Relaxed structures: amorphous SiO2/HfO2 with an oxide layer of 75% Ga and 25% Ac

Each slab has the added oxide between SiO2 below and HfO2 above. Learned potentials melted, quenched and relaxed it. DFT then relaxed only its middle, for up to 12 steps.

A slab (Ac2Ga6Hf24O108Si24), relaxed in r2SCAN:
164
Lattice="10.5 0 0 0 10.5 0 0 0 29" pbc="T T F"
O 4.412 6.795 5.421
O 7.144 5.593 5.522
O 6.762 8.245 5.56
O 9.366 8.758 5.569
O 7.743 0.365 5.755
O 1.712 7.989 5.751
Si 6.051 6.814 5.936
O 9.973 4.476 6.003
O 1.966 5.513 5.957
Si 2.872 6.86 6.141
Si 7.913 9.271 6.149
O 7.751 3.126 6.3
Si 8.308 4.665 6.326
O 5.55 1.588 6.431
Si 0.274 8.526 6.389
Si 7.18 1.645 6.63
Si 0.908 4.649 6.863
O 0.64 10.018 6.88
O 3.124 0.401 6.981
O 1.903 3.441 7.386
Si 4.538 0.977 7.548
O 5.881 6.712 7.548
O 10.245 7.582 7.589
O 8.402 5.485 7.723
O 3.268 7.054 7.719
O 7.734 9.245 7.798
Si 1.796 0.036 7.851
O 4.245 4.676 7.923
O 7.498 1.3 8.208
O 0.429 5.288 8.295
Si 4.544 6.226 8.306
Si 3.195 3.532 8.398
Si 9.655 6.299 8.374
O 5.365 10.351 8.399
O 4.045 2.17 8.506
O 1.057 1.199 8.746
Si 6.973 10.341 8.757
O 2.264 9.379 8.897
O 2.321 3.418 9.8
O 4.642 6.17 9.91
O 9.174 6.558 9.866
Si 1.181 2.238 10.014
O 7.12 10.29 10.312
O 10.161 2.684 10.357
Si 2.969 9.557 10.402
O 6.703 7.445 10.665
O 4.167 8.51 10.702
O 3.683 0.478 10.921
Si 5.133 7.259 11.014
Si 8.28 7.148 11.071
O 8.891 8.618 11.293
O 1.655 9.303 11.321
O 1.565 1.551 11.464
Si 7.972 9.882 11.591
O 9.096 0.502 11.904
Si 9.799 3.192 11.866
Si 3.044 1.422 12.121
O 8.248 3.338 12.141
O 0.287 4.423 12.068
O 8.316 6.268 12.382
O 3.45 2.964 12.537
O 5.014 6.68 12.544
O 0.4 7.477 12.801
Si 1.361 8.738 12.793
O 6.984 9.767 12.833
O 10.299 2.177 13.224
Ga 0.601 5.758 13.164
Si 9.849 0.619 13.295
Ac 6.896 4.76 13.314
O 2.536 5.485 13.312
O 3.27 0.639 13.538
O 2.766 8.47 13.488
O 0.466 9.936 13.635
Si 3.083 3.977 13.798
Ga 3.655 6.943 13.806
Ga 6.863 0.387 14.212
O 6.484 2.142 14.462
O 4.56 4.271 14.461
O 8.893 0.408 14.641
O 10.08 5.402 14.69
O 2.014 3.521 14.889
Si 3.928 0.252 14.981
O 5.402 10.132 15.002
Ac 10.283 3.098 15.566
O 3.773 7.024 15.621
Hf 5.474 3.106 15.9
O 7.255 4.244 15.931
Ga 9.953 6.681 15.94
O 0.898 7.839 15.856
Hf 10.426 9.701 15.911
O 2.966 9.818 15.915
O 0.863 0.949 15.959
O 3.893 1.617 15.967
O 8.783 8.103 16.111
Hf 2.771 7.988 16.924
Hf 2.388 0.91 17.429
O 4.62 4.366 17.416
O 9.627 5.592 17.524
O 9.282 10.403 17.466
O 6.242 2.21 17.593
Ga 7.886 4.721 17.59
O 1.167 2.899 17.66
Ga 7.833 8.007 17.717
O 1.181 9.562 17.659
O 6.949 6.354 17.82
O 1.853 6.186 17.869
O 6.823 9.6 17.926
O 8.8 2.984 18.064
Hf 2.694 4.3 18.154
Hf 7.739 0.984 18.26
O 4.24 7.67 18.427
O 3.679 10.227 18.42
O 3.391 2.352 18.617
O 9.289 7.956 18.925
Hf 5.176 2.881 19.239
Hf 5.357 6.143 19.174
Hf 0.249 6.397 19.152
Hf 5.239 9.466 19.218
Hf 10.394 9.718 19.218
Hf 10.433 2.577 19.269
O 1.163 0.955 19.538
O 6.58 4.409 19.592
O 6.225 0.949 19.733
O 9.096 0.943 19.724
O 0.951 4.441 19.685
O 3.88 4.676 19.721
O 6.368 7.836 19.834
O 1.181 8.042 19.769
O 0.012 2.703 21.35
O 0.01 6.202 21.35
O 0.01 9.703 21.35
O 5.258 2.705 21.374
O 5.257 6.204 21.372
O 5.257 9.703 21.373
O 2.54 2.697 21.559
O 7.785 2.706 21.557
O 2.538 6.198 21.556
O 7.784 6.203 21.558
O 2.539 9.699 21.559
O 7.782 9.704 21.56
Hf 1.425 0.948 21.838
Hf 1.425 4.448 21.835
Hf 1.424 7.949 21.835
Hf 6.669 0.955 21.855
Hf 6.669 4.454 21.856
Hf 6.669 7.953 21.855
Hf 9.262 2.703 22.937
Hf 9.262 6.202 22.937
Hf 9.261 9.702 22.937
Hf 4.005 2.697 22.957
Hf 4.004 6.198 22.954
Hf 4.005 9.698 22.957
O 0.052 0.953 23.305
O 5.3 0.952 23.329
O 0.055 4.45 23.305
O 5.3 4.452 23.331
O 5.3 7.949 23.33
O 0.054 7.953 23.304
O 2.857 0.947 23.378
O 8.114 0.956 23.372
O 2.857 4.448 23.372
O 8.115 4.455 23.373
O 2.857 7.947 23.373
O 8.115 7.952 23.372

A slab (Ac2Ga6Hf24O108Si24), relaxed in r2SCAN:
164
Lattice="10.5 0 0 0 10.5 0 0 0 29" pbc="T T F"
O 4.008 6.889 5.328
O 0.987 2.714 5.466
O 1.86 5.415 5.454
O 1.375 8.033 5.512
O 0.278 0.039 5.659
O 5.607 4.732 5.698
O 6.736 7.254 5.713
Si 2.464 6.873 5.925
O 9.162 8.438 5.866
O 5.872 1.86 6.049
Si 5.41 6.345 6.022
Si 0.933 4.253 6.088
O 9.908 4.815 6.193
Si 0.179 8.973 6.165
Si 1.073 1.298 6.318
O 6.916 9.828 6.312
O 2.594 0.757 6.539
Si 6.163 3.413 6.516
O 7.766 3.491 6.534
Si 7.649 8.38 6.504
Si 6.219 0.589 7.046
Si 8.824 4.387 7.334
O 2.664 7.051 7.545
O 1.383 4.031 7.617
O 5.21 6.527 7.621
O 4.829 0.07 7.742
O 0.527 1.597 7.848
O 0.377 8.959 7.763
Si 3.307 0.58 7.994
O 5.564 3.476 8.016
O 8.032 5.595 8.014
O 7.77 8.082 8.114
O 7.292 1.156 8.158
Si 3.836 6.4 8.472
O 3.392 2.081 8.616
Si 0.557 3.048 8.596
O 9.531 3.603 8.574
O 3.46 4.846 8.594
Si 4.21 3.451 8.88
O 2.446 10.055 8.956
Si 7.748 6.772 9.075
Si 0.978 9.437 9.218
Si 7.753 1.098 9.741
O 3.911 7.147 9.853
O 9.059 6.821 9.976
O 1.012 2.762 10.089
O 6.471 6.544 10.082
O 0.334 0.074 10.204
O 0.839 8.133 10.161
O 9.09 1.851 10.313
O 7.913 10.079 10.344
O 6.544 1.762 10.533
O 4.656 3.434 10.482
Si 0.127 1.561 10.799
Si 5.091 6.865 10.923
Si 10.123 7.445 10.989
Si 5.62 2.611 11.502
O 5.2 8.315 11.621
O 4.562 5.731 11.936
O 0.233 6.264 11.855
O 9.29 8.487 11.938
Si 8.35 9.787 11.882
O 0.757 1.751 12.284
O 4.81 1.601 12.472
O 6.629 3.423 12.577
O 9.002 0.521 12.694
O 6.994 9.675 12.846
Si 5.863 8.499 13.068
Ga 3.509 5.194 13.272
O 2.625 3.476 13.44
Si 1.124 2.792 13.452
Ga 0.238 5.744 13.528
O 6.513 7.134 13.521
O 10.441 3.935 13.626
O 2.043 6.029 14.033
Si 7.075 3.403 14.143
O 4.862 9.22 14.112
Hf 5.101 0.698 14.179
Ga 8.434 0.472 14.413
O 8.361 2.414 14.67
O 7.501 4.809 14.803
O 4.519 5.253 14.839
O 0.955 2.044 14.917
Ga 6.15 6.09 14.942
O 5.821 2.715 14.986
O 10.215 6.625 15.063
O 3.554 0.852 15.307
O 8.708 9.56 15.435
O 6.655 0.501 15.528
Ga 10.055 3.057 15.64
O 2.234 8.468 15.754
Ac 3.219 3.285 16.038
Hf 1.743 6.608 15.961
O 6.998 7.258 16.183
O 0.681 4.398 16.325
Hf 8.908 6.795 16.585
Hf 3.214 9.86 16.658
Hf 7.202 9.352 16.794
Hf 6.725 2.218 17.003
O 5.069 9.189 17.148
O 9.181 2.429 17.221
O 2.994 5.606 17.28
O 5.956 4.213 17.372
O 0.515 7.038 17.541
O 4.908 1.76 17.595
O 8.933 8.465 17.601
O 7.478 0.51 17.971
O 2.456 0.674 17.964
O 8.327 5.493 18.047
O 2.9 8.571 18.434
O 2.515 3.327 18.718
Ac 0.149 4.675 18.66
O 6.88 8.527 18.936
Hf 8.931 1.442 19.102
O 7.395 2.834 19.076
Hf 6.721 4.657 19.052
Hf 4.909 8.509 19.054
Hf 3.688 1.623 19.168
Hf 3.47 5.049 19.185
Hf 1.187 7.943 19.214
Ga 8.644 8.473 19.467
O 5.03 6.414 19.605
O 1.971 6.288 19.744
O 9.801 10.059 19.691
O 10.14 2.81 19.847
O 4.828 3.471 19.784
O 9.891 7.024 19.816
O 4.665 10.321 19.802
O 3.398 1.408 21.405
O 8.649 1.411 21.394
O 3.398 4.907 21.405
O 8.652 4.913 21.391
O 3.394 8.415 21.406
O 8.648 8.422 21.391
O 0.68 1.412 21.597
O 5.926 1.409 21.599
O 0.681 4.91 21.593
O 5.926 4.912 21.592
O 0.678 8.414 21.598
O 5.924 8.412 21.593
Hf 4.813 3.16 21.886
Hf 10.066 3.16 21.876
Hf 4.812 6.661 21.886
Hf 10.067 6.661 21.875
Hf 4.81 10.161 21.889
Hf 10.064 10.164 21.879
Hf 2.15 1.409 22.991
Hf 7.404 1.41 22.982
Hf 2.149 4.907 22.989
Hf 7.403 4.912 22.976
Hf 2.148 8.411 22.992
Hf 7.401 8.412 22.978
O 8.697 3.163 23.347
O 8.699 6.664 23.344
O 1.002 3.161 23.413
O 3.446 3.157 23.362
O 6.257 3.165 23.407
O 1.005 6.659 23.407
O 3.447 6.66 23.362
O 6.258 6.663 23.405
O 1.002 10.162 23.413
O 3.446 10.16 23.367
O 6.256 10.159 23.411
O 8.697 10.164 23.354

A slab (Ac2Ga6Hf24O108Si24), relaxed in r2SCAN:
164
Lattice="10.5 0 0 0 10.5 0 0 0 29" pbc="T T F"
O 7.545 0.778 5.402
O 10.329 0.141 5.518
O 1.851 8.677 5.63
O 4.796 1.503 5.746
O 2.401 5.958 5.848
O 2.276 0.732 5.896
O 6.737 3.185 5.914
Si 8.825 0.057 6.13
O 4.416 7.71 6.131
O 8.548 8.969 6.125
Si 6.364 1.635 6.159
Si 1.202 10.078 6.223
O 6.147 5.694 6.326
Si 2.773 7.508 6.283
O 2.776 3.269 6.406
Si 3.366 1.736 6.513
Si 2.027 4.667 6.816
O 0.393 4.509 6.862
Si 6.69 4.343 7.026
O 9.346 6.672 7.067
Si 5.548 6.995 7.087
Si 8.456 7.984 7.391
O 8.212 4.478 7.569
O 6.854 7.806 7.599
O 8.913 0.657 7.663
O 6.475 1.238 7.741
Si 9.656 5.201 7.677
O 0.888 9.844 7.814
O 2.497 7.604 7.883
O 3.584 1.217 8.028
O 5.593 3.934 8.169
O 2.55 5.073 8.304
O 4.798 6.534 8.448
Si 7.773 1.135 8.725
O 9.142 8.653 8.696
Si 3.217 6.475 8.794
Si 0.05 9.358 9.116
O 10.115 5.268 9.225
O 8.513 2.315 9.535
Si 3.679 1.543 9.615
Si 5.414 3.94 9.808
O 7.283 0.091 9.856
O 4.022 3.116 9.946
O 0.701 8.08 9.945
O -0.001 0.048 10.187
O 4.685 0.412 10.166
O 2.22 1.44 10.29
O 5.844 8.418 10.28
O 2.985 6.947 10.373
O 5.63 5.373 10.581
Si 5.958 9.997 10.617
O 6.354 2.93 10.662
Si 9.512 5.443 10.711
O 8.573 6.734 10.734
Ga 6.795 6.995 10.886
Si 7.919 2.807 10.967
Si 1.88 8.015 11.03
Si 1.296 0.428 11.118
O 8.61 4.212 11.251
O 2.221 9.579 11.329
O 0.317 5.382 11.672
O 6.087 10.127 12.207
O 8.074 1.855 12.274
O 0.686 1.083 12.436
O 1.72 7.392 12.543
O 6.656 7.12 12.738
Ac 4.455 5.882 12.802
Si 0.887 4.773 13.058
O 2.456 4.519 13.182
Ga 6.808 0.631 13.442
Hf 9.692 1.701 13.57
O 10.415 3.606 13.605
O 9.803 8.058 13.757
Ga 8.099 7.3 13.877
Si 0.787 7.474 13.943
O 8.446 0.049 14.082
O 0.573 5.853 14.311
O 8.193 5.567 14.485
O 5.393 4.631 14.678
O 5.848 1.361 14.776
O 4.313 7.071 14.904
O 1.797 8.096 15.022
O 3.919 9.715 14.98
O 8.517 2.725 15.052
O 0.064 0.841 15.226
Si 3.384 8.275 15.513
Hf 9.438 4.558 15.577
O 7.37 7.777 15.557
O 2.546 1.681 15.767
Ga 9.109 10.228 15.782
Ga 4.232 0.732 15.878
Ac 3.077 4.149 15.866
Hf 6.162 5.943 15.976
Si 1 1.697 16.288
Hf 6.974 2.406 16.292
O 0.528 3.256 16.261
O 7.73 0.553 16.782
O 7.466 4.385 16.758
O 5.005 2.216 16.931
O 9.723 6.145 16.936
O 9.843 9.058 16.937
Ga 8.554 7.676 17.041
O 3.396 8.124 17.107
O 1.864 5.656 17.202
O 4.767 5.355 17.296
O 3.988 0.098 17.703
O 0.721 0.937 17.661
O 7.188 6.556 17.89
O 7.707 2.505 18.369
O 2.973 3.286 18.456
Hf 0.71 6.261 18.528
O 7.844 8.962 18.504
Hf 7.54 0.505 18.828
Hf 4.249 1.82 18.841
O 1.291 8.208 18.8
Hf 3.43 9.045 18.817
Hf 7.355 4.461 18.985
Hf 0.427 10.029 18.98
Hf 3.977 4.879 19.09
O 5.452 3.383 19.276
O 5.125 8.253 19.323
O 9.029 5.563 19.607
Hf 6.861 7.643 19.575
O 2.254 0.148 19.651
O 9.283 0.406 19.71
O 5.74 0.58 19.671
O 2.238 5.736 19.748
O 5.854 5.751 19.771
O 0.406 4.247 21.334
O 3.907 4.246 21.331
O 7.41 4.248 21.329
O 0.399 9.498 21.326
O 3.908 9.496 21.326
O 7.418 9.498 21.326
O 0.406 1.525 21.521
O 3.908 1.522 21.522
O 7.409 1.525 21.518
O 0.405 6.773 21.523
O 3.906 6.771 21.523
O 7.407 6.774 21.518
Hf 2.155 0.411 21.81
Hf 5.66 0.409 21.808
Hf 9.157 0.406 21.812
Hf 2.154 5.657 21.816
Hf 5.657 5.658 21.813
Hf 9.155 5.656 21.814
Hf 0.406 2.991 22.916
Hf 3.908 2.993 22.913
Hf 7.409 2.992 22.912
Hf 0.404 8.245 22.911
Hf 3.907 8.244 22.91
Hf 7.409 8.244 22.909
O 2.157 1.845 23.337
O 5.658 1.845 23.336
O 9.157 1.841 23.339
O 2.157 4.287 23.289
O 5.659 4.286 23.284
O 9.153 4.284 23.288
O 2.155 7.098 23.338
O 5.657 7.096 23.337
O 9.154 7.092 23.338
O 2.153 9.537 23.278
O 5.66 9.537 23.278
O 9.158 9.536 23.289

A slab (Ac2Ga6Hf24O108Si24), relaxed in r2SCAN:
164
Lattice="10.5 0 0 0 10.5 0 0 0 29" pbc="T T F"
O 3.939 5.173 5.324
O 6.318 6.711 5.301
O 8.316 8.392 5.479
O 9.181 1.003 5.621
O 1.421 1.264 5.554
O 1.202 4.577 5.619
O 3.978 0.631 5.755
O 8.992 4.563 5.817
O 10.44 6.802 5.827
O 5.67 9.144 5.787
O 0.269 9.429 5.755
O 6.534 1.057 5.979
Si 5.37 5.598 5.992
Si 0.126 0.5 6.138
O 6.305 4.277 6.149
Si 6.825 8.054 6.062
Si 2.709 4.539 6.211
Si 9.786 8.22 6.185
Si 10.389 5.257 6.3
Si 5.329 0.082 6.43
Si 2.78 1.459 6.424
O 3.137 3.019 6.508
Si 7.97 1.132 6.702
Si 7.769 4.099 6.807
O 8.038 2.604 7.337
O 4.993 6.322 7.393
O 2.613 5.385 7.595
O 7.034 8.044 7.691
O 0.086 0.824 7.75
O 9.595 8.329 7.801
O 8.042 10.459 7.814
O 2.591 0.856 7.925
O 10.423 5.112 7.934
O 5.168 0.045 8.053
O 7.86 4.992 8.157
Si 3.793 6.082 8.436
Si 8.206 8.943 8.379
Si 1.27 0.757 8.851
Si 9.235 4.966 9.026
O 3.027 7.412 9.095
O 1.36 9.716 9.387
Si 4.936 0.073 9.646
O 4.342 5.169 9.671
O 9.337 3.567 9.773
O 0.982 1.892 9.943
O 9.42 6.192 10.029
Si 2.482 8.683 9.99
O 8.48 8.75 9.952
O 4.572 1.565 10.183
O 3.795 9.585 10.194
O 6.248 10.069 10.462
Si 10.2 2.567 10.678
Si 8.81 7.437 10.842
O 9.071 1.544 11.205
Si 4.264 4.934 11.284
O 7.394 6.884 11.324
O 1.829 8.28 11.433
Si 4.514 1.976 11.768
O 5.075 3.557 11.796
O 2.746 4.854 11.83
O 0.23 3.414 11.939
O 4.954 6.192 12.059
O 9.825 7.728 12.063
Si 6.36 10.032 12.1
O 0.063 10.222 12.207
O 3.026 1.96 12.369
Si 0.599 8.706 12.428
Si 9.22 0.578 12.545
Si 6.323 6.984 12.499
O 7.896 10.15 12.534
O 5.499 0.888 12.551
Ga 1.937 3.42 12.599
O 5.897 8.564 12.687
Ac 8.574 3.77 13.491
O 6.883 6.02 13.664
O 9.278 1.536 13.809
O 0.947 8.575 13.992
O 1.618 3.538 14.408
O 10.006 5.333 14.655
Ac 5.021 5.027 14.892
O 4.293 2.554 15.008
O 8.157 8.154 14.96
O 6.891 3.242 15.072
Ga 9.417 6.986 15.121
Ga 2.546 2.184 15.377
O 6.138 10.257 15.392
O 2.928 6.085 15.75
Hf 5.914 1.644 15.795
O 2.408 0.423 15.938
Ga 6.668 8.591 15.935
Hf 1.068 9.148 15.95
Hf 1.187 5.114 15.951
O 5.441 7.204 16.046
O 0.347 7.207 16.262
O 2.124 3.344 16.782
O 10.064 9.978 16.769
O 2.48 8.671 17.314
O 7.074 1.438 17.449
Hf 3.894 7.134 17.427
O 10.393 4.78 17.515
O 4.543 1.859 17.601
O 4.878 5.083 17.601
O 7.694 8.71 17.727
O 4.931 9.03 17.711
Hf 3.439 0.003 17.825
O 9.581 2.138 17.799
O 7.82 5.489 17.847
Hf 8.69 0.253 18.015
Ga 8.767 3.828 18.186
O 2.385 5.721 18.235
Hf 3.352 3.81 18.272
Ga 8.499 7.123 18.464
O 2.003 0.839 18.771
Hf 5.977 1.77 19.233
O 7.154 3.479 19.175
Hf 0.51 1.941 19.314
Hf 0.704 5.336 19.302
Hf 6.136 5.319 19.252
Hf 6.086 8.877 19.343
O 4.619 7.051 19.439
O 7.163 0.094 19.531
O 9.943 6.933 19.545
O 1.86 3.57 19.557
O 4.576 0.123 19.672
O 9.804 0.315 19.669
O 7.107 7.113 19.705
O 4.714 3.579 19.764
O 9.825 3.773 19.785
O 0.515 1.867 21.382
O 5.765 1.867 21.384
O 0.515 5.376 21.38
O 5.765 5.372 21.384
O 0.517 8.874 21.381
O 5.766 8.873 21.384
O 3.238 1.877 21.578
O 8.487 1.878 21.578
O 3.238 5.376 21.579
O 8.486 5.376 21.576
O 3.238 8.876 21.577
O 8.489 8.875 21.577
Hf 4.353 0.126 21.867
Hf 9.603 0.126 21.865
Hf 4.352 3.627 21.87
Hf 9.601 3.628 21.867
Hf 4.353 7.127 21.867
Hf 9.603 7.126 21.865
Hf 1.767 1.873 22.966
Hf 7.018 1.874 22.968
Hf 1.766 5.375 22.966
Hf 7.018 5.375 22.968
Hf 1.767 8.875 22.966
Hf 7.019 8.874 22.968
O 0.474 0.126 23.338
O 5.725 0.127 23.34
O 0.475 3.627 23.336
O 5.725 3.625 23.342
O 0.474 7.128 23.338
O 5.725 7.129 23.34
O 2.915 0.125 23.391
O 8.166 0.125 23.39
O 2.915 3.625 23.394
O 8.166 3.627 23.394
O 2.915 7.125 23.392
O 8.166 7.124 23.392

A slab (Ac2Ga6Hf24O108Si24), relaxed in r2SCAN:
164
Lattice="10.5 0 0 0 10.5 0 0 0 29" pbc="T T F"
O 1.486 5.811 5.159
O 2.027 2.975 5.415
O 1.448 0.438 5.453
O 0.643 8.482 5.516
O 9.312 0.175 5.834
O 3.98 1.221 5.831
O 10.128 4.132 5.912
Si 1.259 4.335 5.873
O 6.756 0.891 5.996
Si 2.407 1.551 6.149
Si 1.515 7.2 6.068
O 5.111 9.277 6.077
Si 0.287 9.986 6.075
O 3.102 7.544 6.282
Si 5.26 0.381 6.401
Si 8.188 0.898 6.808
Si 4.492 8.036 6.96
O 8.543 2.497 7.135
O 7.865 5.227 7.089
Si 9.067 4.085 7.168
O 5.612 6.841 7.156
O 1.867 4.511 7.376
O 0.76 6.857 7.475
O 0.387 9.993 7.698
O 2.063 1.444 7.779
O 5.217 0.581 8.002
Si 6.961 6.324 7.954
O 8.077 10.421 8.153
Si 0.943 5.465 8.296
O 10.018 4.666 8.419
O 7.754 7.709 8.387
O 4.125 8.691 8.417
Si 0.948 0.635 8.7
Si 7.755 9.158 9.14
Si 4.861 9.972 9.11
O 6.532 5.496 9.248
O 10.26 1.587 9.294
O 1.646 5.666 9.719
O 6.263 9.409 9.716
O 1.611 10.433 9.963
O 4.13 0.123 10.372
O 5.724 3.177 10.395
Si 5.669 4.834 10.398
O 4.24 5.524 10.376
O 8.813 9.1 10.354
Si 9.797 2.167 10.743
O 8.318 2.838 10.745
Si 2.723 5.699 10.911
Si 2.707 0.253 11.095
O 0.394 3.282 11.162
Si 6.94 3.195 11.511
O 2.558 1.769 11.652
O 2.641 7.102 11.655
O 6.622 4.835 11.781
O 0.281 8.233 11.848
Si 9.154 8.403 11.802
O 9.835 1.045 11.894
O 2.517 4.47 11.948
Si 1.709 3.079 12.082
O 8.352 7.086 12.114
O 2.52 9.65 12.239
Si 1.773 8.218 12.452
O 6.795 2.477 12.937
O 8.758 9.477 13
Si 9.528 0.348 13.335
O 1.318 2.935 13.642
Ac 7.334 6.212 14.047
O 1.859 7.824 14.012
O 0.396 0.086 14.126
O 8.677 1.325 14.302
Si 7.731 2.614 14.294
O 8.549 4.004 14.28
Ga 1.473 1.433 14.739
O 2.808 0.215 14.963
O 5.066 7.35 15.005
O 9.506 6.731 15.197
Ac 0.349 4.708 15.346
Ga 2.073 9.025 15.319
O 5.167 4.656 15.407
O 6.822 2.574 15.638
Ga 4.116 6.07 15.919
O 5.756 10.125 15.926
O 4.205 2.288 16.004
Ga 4.201 0.452 16.174
O 1.234 2.462 16.211
Si 5.438 3.274 16.189
O 2.352 5.808 16.259
Ga 9.572 8.079 16.41
O 7.002 6.503 16.623
Hf 5.798 8.306 16.595
O 0.737 8.932 16.605
O 3.452 8.998 16.731
O 7.975 8.996 16.711
O 5.869 3.485 17.777
O 4.332 6.772 17.775
O 0.75 4.328 17.898
O 1.002 0.614 18.126
O 3.511 0.794 18.051
Hf 1.967 2.426 18.058
O 9.414 7.183 18.102
O 8.809 0.822 18.17
O 3.364 3.972 18.236
O 8.475 4.145 18.233
Hf 2.144 9.49 18.262
Hf 2.247 5.689 18.364
Hf 7.658 6.037 18.393
Ga 7.769 9.663 18.435
O 6.354 0.402 18.637
Hf 7.455 2.284 18.606
O 1.729 7.579 18.681
O 6.462 8.135 18.737
Hf 4.84 7.354 19.648
Hf 4.719 0.743 19.714
Hf 10.17 0.652 19.667
O 0.727 2.489 19.707
Hf 4.799 4.007 19.653
Hf 10.045 4.178 19.656
O 6.077 5.657 19.656
Hf 10.442 7.556 19.802
O 3.825 9.287 19.893
O 0.848 5.708 19.993
O 0.818 9.444 19.958
O 8.76 9.361 20.028
O 6.035 2.424 20.053
O 3.537 5.786 20.132
O 3.486 2.324 20.172
O 8.735 2.391 20.186
O 8.807 5.921 20.201
O 4.666 0.586 21.812
O 9.913 0.596 21.8
O 4.67 4.089 21.81
O 9.915 4.093 21.804
O 4.67 7.581 21.815
O 9.918 7.59 21.805
O 2.139 0.581 21.996
O 7.386 0.596 22.004
O 2.14 4.081 21.998
O 7.388 4.098 22.009
O 2.144 7.58 22.003
O 7.388 7.593 22.007
Hf 3.256 2.333 22.289
Hf 8.502 2.346 22.289
Hf 3.258 5.829 22.293
Hf 8.503 5.845 22.293
Hf 3.256 9.332 22.294
Hf 8.501 9.345 22.287
Hf 0.666 0.584 23.384
Hf 5.918 0.591 23.398
Hf 0.667 4.081 23.387
Hf 5.917 4.091 23.4
Hf 0.668 7.582 23.389
Hf 5.919 7.589 23.402
O 1.815 2.33 23.811
O 4.623 2.341 23.767
O 7.066 2.342 23.82
O 9.874 2.341 23.76
O 1.813 5.829 23.812
O 4.62 5.833 23.775
O 7.066 5.845 23.826
O 9.872 5.839 23.766
O 1.811 9.331 23.811
O 4.62 9.338 23.773
O 7.063 9.342 23.817
O 9.87 9.345 23.758

A slab (Ac2Ga6Hf24O108Si24), relaxed in r2SCAN:
164
Lattice="10.5 0 0 0 10.5 0 0 0 29" pbc="T T F"
O 3.78 10.468 5.216
O 1.109 0.936 5.295
O 9.047 0.356 5.505
O 6.567 9.819 5.475
O 8.426 7.992 5.633
Si 2.573 0.771 5.976
Si 8.095 9.594 6.007
Si 10.237 1.318 6.13
O 10.096 2.97 6.14
O 6.473 6.124 6.132
Si 5.128 10.182 6.14
O 3.135 2.263 6.314
O 8.878 5.301 6.379
Si 7.968 6.648 6.489
O 5.051 3.951 6.659
O 5.435 1.147 6.822
O 4.681 8.892 7.025
Si 4.541 2.48 7.11
Si 9.962 4.317 7.102
Si 5.628 5.337 7.282
O 0.673 5.413 7.381
O 2.347 10.496 7.411
O 8.275 9.634 7.62
O 10.433 0.871 7.684
O 2.32 7.533 7.8
O 4.578 6.407 7.89
Si 3.906 7.888 8.039
O 7.896 7.128 8.058
Si 0.96 6.769 8.275
O 10.276 7.886 8.263
Si 1.273 0.52 8.515
O 9.624 3.639 8.549
O 6.603 4.826 8.481
Si 8.754 8.41 8.572
O 4.354 2.448 8.717
O 1.808 2.019 9.026
O 4.174 8.759 9.361
Si 3.115 2.712 9.748
O 0.967 6.091 9.763
O 0.864 10.099 9.775
Si 9.455 2.977 10.019
O 8.859 9.167 10.02
O 3.078 4.338 10.108
Si 6.685 4.358 10.077
O 9.55 1.372 10.332
O 7.972 3.454 10.382
Si 9.936 10.281 10.602
O 6.782 5.828 10.761
O 5.574 3.494 10.943
O 3.004 7.176 10.904
Si 4.038 8.442 10.916
O 0.023 3.783 10.968
O 3.165 1.885 11.125
Si 0.39 5.38 11.099
Si 3.102 5.562 11.228
O 5.456 7.99 11.537
O 9.681 6.263 11.604
O 3.621 9.754 11.725
Si 5.873 6.482 11.912
O 4.5 5.625 12.047
O 1.732 5.279 12.103
Si 3.686 0.81 12.245
O 10.175 9.954 12.16
O 5.223 1.341 12.512
Si 5.51 2.972 12.537
Ga 8.753 6.721 13.053
O 6.791 6.491 13.222
O 6.824 3.509 13.289
O 2.649 0.83 13.443
O 4.189 3.549 13.364
O 8.377 8.459 13.455
Si 9.743 9.345 13.646
Ac 1.562 2.888 13.952
O 9.634 2.798 14.197
Ga 8.25 4.001 14.348
O 0.294 8.275 14.319
O 8.961 5.65 14.461
O 9.588 0.036 14.681
O 4.552 6.664 14.793
Ac 3.104 8.66 14.999
Hf 4.482 4.657 15.052
Hf 6.619 7.326 15.169
O 5.694 9.061 15.251
Hf 9.289 1.618 15.828
O 2.721 4.141 15.771
O 3.786 0.371 15.899
O 5.418 3.074 15.905
O 6.315 5.371 16.026
O 0.954 1.791 16.066
Ga 5.636 0.193 16.15
O 8.023 3.411 16.157
O 7.484 0.693 16.334
O 1.759 6.998 16.415
O 8.101 7.746 16.375
Hf 10.466 7.903 16.409
Si 6.563 3.882 16.734
O 1.319 9.495 16.681
Hf 2.252 0.733 17.14
Ga 2.732 3.949 17.681
O 9.818 6.319 17.657
O 3.897 8.619 17.682
O 9.418 1.693 17.847
O 9.58 9.082 17.947
O 5.597 0.309 17.987
O 3.397 2.266 17.98
O 3.702 5.531 17.965
Ga 2.792 7.184 18
O 6.107 3.82 18.276
Ga 8.175 7.523 18.337
Hf 7.813 0.329 18.401
O 1.167 3.946 18.687
O 6.811 6.389 18.761
O 1.302 0.527 19.029
O 7.069 9.006 18.973
O 1.38 7.427 19.208
Hf 5.07 9.146 19.292
Hf 5.103 2.055 19.357
Hf 10.492 2.223 19.425
Hf 5.245 5.527 19.426
Hf 0.006 5.657 19.369
O 7.029 1.663 19.503
Hf 0.318 9.254 19.493
O 9.464 3.924 19.916
O 4.26 7.316 19.914
O 9.357 7.372 19.948
O 4.139 0.316 19.985
O 9.398 0.321 19.96
O 4.228 3.81 20.013
O 0.076 2.11 21.573
O 5.329 2.11 21.579
O 0.079 5.606 21.571
O 5.328 5.612 21.579
O 0.078 9.107 21.573
O 5.332 9.107 21.577
O 2.803 2.113 21.775
O 8.049 2.111 21.767
O 2.802 5.614 21.773
O 8.051 5.614 21.766
O 2.801 9.114 21.775
O 8.053 9.111 21.767
Hf 3.917 0.363 22.066
Hf 9.166 0.363 22.055
Hf 3.917 3.864 22.064
Hf 9.166 3.862 22.053
Hf 3.915 7.365 22.065
Hf 9.167 7.362 22.054
Hf 1.33 2.111 23.159
Hf 6.583 2.11 23.161
Hf 1.329 5.61 23.159
Hf 6.585 5.612 23.16
Hf 1.328 9.111 23.161
Hf 6.585 9.108 23.161
O 0.037 0.361 23.528
O 5.291 0.361 23.536
O 0.036 3.862 23.527
O 5.29 3.864 23.536
O 0.036 7.362 23.528
O 5.289 7.366 23.535
O 2.477 0.363 23.59
O 7.732 0.361 23.582
O 2.478 3.862 23.587
O 7.73 3.862 23.579
O 2.475 7.362 23.588
O 7.733 7.36 23.584
